Relaxed structures: Fm-3m LaSe(100) on Fm-3m TaN(100)

1 cell of LaSe(100) on 2 of TaN(100), with [01-1] along [001]; the film is strained by +2.0% and +2.0% in the plane and −0.5% along its normal. The learned potential PET-MAD placed the film on the substrate, for up to three pairs of terminations. DFT then relaxed up to 6 Å on each side of the interface, with the rest of the substrate held and the rest of the film rigid, and the same atoms of each slab alone.

The interface (4 La, 12 N, 4 Se and 12 Ta atoms), relaxed in r2SCAN+rVV10:
32
Lattice="3.1032 3.1032 0 -3.1032 3.1032 0 0 0 38.4" pbc="T T F"
N -0.277 3.003 7.37
N 2.826 3.003 7.37
Ta 1.272 1.448 7.731
Ta 1.272 4.551 7.731
Ta -0.238 3.025 9.657
Ta 2.865 3.025 9.657
N 1.314 1.476 9.908
N 1.314 4.58 9.908
N -0.301 3.011 11.912
N 2.802 3.011 11.912
Ta 1.259 1.462 12.123
Ta 1.259 4.565 12.123
Ta -0.001 3.082 14.082
Ta -0.003 6.184 14.08
N -1.57 4.624 14.406
N 1.545 4.631 14.352
N -0.079 3.036 16.379
N 3.038 3.077 16.377
Ta 1.457 4.601 16.537
Ta 1.492 1.514 16.626
Ta -0.053 3.088 18.518
Ta 3.053 3.07 18.516
N 1.504 4.63 18.751
N 1.493 1.524 19.004
La 1.439 1.553 21.543
Se 1.432 4.661 21.849
Se 1.426 1.56 24.71
La 1.426 4.664 24.839
La 1.424 1.564 27.833
Se 1.423 4.666 27.794
La 1.42 4.669 30.675
Se 1.422 1.566 30.954

The strained slab of Fm-3m LaSe(100) alone (4 La and 4 Se atoms), relaxed in r2SCAN+rVV10:
8
Lattice="3.1032 3.1032 0 -3.1032 3.1032 0 0 0 22.4" pbc="T T F"
Se 1.326 4.574 6.528
La 1.326 1.471 6.841
Se 1.327 1.469 9.724
La 1.328 4.572 9.669
La 1.328 1.469 12.721
Se 1.327 4.572 12.682
La 1.324 4.574 15.563
Se 1.326 1.471 15.842
